Relaxed structures from a DFT study of P on N's site at the I2 stacking fault on (0001) in InN (P63mc)

They can include metastable forms and reference structures, such as a clean host or a free molecule. Learned potentials proposed many of the starting structures, and made any amorphous part.

A guest at one site (In96N95P), relaxed in r2SCAN:
192
Lattice="10.6427 -6.1446 0 0 12.2892 0 -1.7738 -1.0241 22.9259" pbc="T T T"
In 3.763 -0.123 0.079
In 1.775 3.321 0.079
In 10.428 6.021 0.08
N 5.33 -3.077 2.161
N 8.874 -3.074 2.158
N -0.041 -0.023 2.227
N 3.59 -0.023 2.227
N 7.106 -0.003 2.161
N 1.774 3.121 2.227
N 5.318 3.071 2.158
N 8.862 3.067 2.161
N 7.087 6.142 2.161
N 0 6.156 2.161
N 3.55 6.156 2.162
N 1.775 9.223 2.158
In 1.775 1.025 2.801
In 8.844 -5.111 2.884
In 3.554 -2.074 2.884
In 7.099 -2.049 2.856
In 5.348 1.034 2.884
In 8.87 1.025 2.867
In -0.02 4.116 2.884
In 3.569 4.116 2.884
In 7.093 4.096 2.856
In 1.774 7.174 2.856
In 5.322 7.17 2.867
In -0.005 10.215 2.884
N 8.86 -5.115 5.043
N 3.549 -2.057 5.043
N 7.096 -2.047 5.023
N 1.774 1.025 4.985
N 5.331 1.03 5.043
N 8.87 1.026 5.031
N -0.008 4.103 5.043
N 3.556 4.103 5.043
N 7.096 4.098 5.023
N 1.774 7.17 5.023
N 5.322 7.17 5.031
N 0 10.232 5.043
In 5.327 -3.072 5.726
In 8.865 -3.068 5.73
In 0.006 0.005 5.7
In 3.543 0.004 5.699
In 7.1 -0.003 5.724
In 1.774 3.068 5.699
In 5.327 3.077 5.73
In 8.864 3.073 5.726
In 7.092 6.142 5.726
In 0.002 6.151 5.726
In 3.547 6.152 5.724
In 1.774 9.213 5.73
N 5.324 -3.071 7.888
N 8.869 -3.071 7.891
N 0.002 0.002 7.869
N 3.545 0.002 7.869
N 7.097 -0.001 7.886
N 1.773 3.071 7.869
N 5.323 3.074 7.891
N 8.867 3.074 7.889
N 0.001 6.148 7.888
N 3.547 6.149 7.886
N 7.095 6.143 7.889
N 1.774 9.218 7.891
In 8.872 -5.122 8.573
In 3.549 -2.043 8.574
In 7.097 -2.047 8.582
In 1.773 1.025 8.569
In 5.319 1.022 8.57
In 8.869 1.026 8.579
In 0.004 4.096 8.573
In 3.544 4.097 8.57
In 7.095 4.097 8.586
In 1.775 7.171 8.582
In 5.321 7.169 8.579
In -0.001 10.247 8.573
N 8.871 -5.122 10.746
N 3.549 -2.046 10.745
N 7.098 -2.047 10.749
N 1.773 1.024 10.741
N 5.32 1.021 10.74
N 8.867 1.026 10.747
N 0.002 4.097 10.745
N 3.544 4.098 10.74
N 1.776 7.172 10.749
N 5.321 7.167 10.747
N -0.001 10.244 10.746
N 7.094 4.096 10.755
In 7.095 -4.097 11.44
In 1.774 -1.023 11.445
In 5.324 -1.025 11.446
In 8.871 -1.021 11.446
In 0.001 2.049 11.445
In 3.548 2.049 11.436
In 7.09 2.046 11.446
In 1.773 5.124 11.446
In 5.316 5.119 11.446
In 8.868 5.121 11.449
In -0.001 8.194 11.44
In 3.551 8.195 11.446
N 7.09 -4.094 13.608
N 1.776 -1.025 13.619
N 5.327 -1.027 13.615
N 8.869 -1.018 13.615
N 7.088 2.044 13.615
N 0 2.051 13.619
N 3.552 2.051 13.604
N 1.773 5.127 13.615
N 5.314 5.117 13.615
N 8.866 5.119 13.623
N -0.001 8.188 13.608
N 3.553 8.191 13.615
In 5.321 -3.072 14.32
In 8.86 -3.067 14.3
In 0 0 14.311
In 3.557 0.005 14.3
In 7.095 -0.001 14.32
In 1.783 3.078 14.299
In 5.32 3.072 14.319
In 8.867 3.061 14.301
In 0 6.145 14.32
In 3.547 6.145 14.32
In 7.084 6.149 14.301
In 1.774 9.207 14.3
N 5.322 -3.073 16.486
N 8.85 -3.06 16.461
N 0 0 16.486
N 3.568 0.01 16.46
N 7.095 0 16.486
N 8.867 3.049 16.461
N 1.792 3.085 16.46
N 5.32 3.071 16.485
N 0 6.146 16.486
N 3.547 6.145 16.486
N 7.074 6.154 16.461
N 1.775 9.195 16.461
In 1.804 -1.041 17.107
In 0 2.084 17.107
In 8.838 5.103 17.107
In 7.097 -4.097 17.181
In 5.324 -1.026 17.179
In 8.869 -1.02 17.179
In 3.546 2.047 17.181
In 7.091 2.046 17.179
In 1.774 5.124 17.179
In 5.317 5.118 17.179
In 0 8.195 17.181
In 3.551 8.191 17.179
N 1.817 -1.049 19.26
N 5.325 -1.03 19.345
N 8.873 -1.018 19.346
N 7.088 2.049 19.346
N 0 2.098 19.259
N 1.77 5.126 19.345
N 5.318 5.114 19.345
N 8.826 5.096 19.259
N 3.555 8.193 19.346
N 7.107 -4.103 19.353
N 3.536 2.041 19.353
N 0 8.207 19.353
In 0 0 19.746
In 5.331 -3.078 20.045
In 8.88 -3.069 20.041
In 3.545 -0.011 20.041
In 7.095 0 20.032
In 1.763 3.076 20.041
In 5.312 3.067 20.045
In 8.861 3.08 20.042
In 3.548 6.145 20.032
In 7.098 6.133 20.041
In 0 6.155 20.045
In 1.782 9.225 20.041
N 5.345 -3.085 22.216
N 8.838 -2.996 22.212
P 0 0 22.195
N 3.63 -0.01 22.212
N 7.096 0.001 22.196
N 8.82 3.007 22.212
N 1.806 3.149 22.212
N 5.299 3.06 22.216
N 3.548 6.145 22.196
N 7.014 6.135 22.212
N 0 6.172 22.216
N 1.824 9.152 22.212
In 7.119 -4.109 22.912
In 5.375 -1.046 22.916
In 8.862 -0.966 22.916
In 3.525 2.036 22.912
In 7.05 2.014 22.916
In 5.268 5.099 22.916
In 1.782 5.179 22.917
In 0.001 8.22 22.912
In 3.594 8.158 22.916
